Relaxed crystal structures

TiTe (Pnma), relaxed in r2SCAN:
{"group": "Pnma", "cell": {"a": 6.809, "b": 3.855, "c": 6.85}, "sites": [["Ti", "4c", 0.0069, 0.25, 0.2], ["Te", "4c", 0.2167, 0.25, 0.581]]}
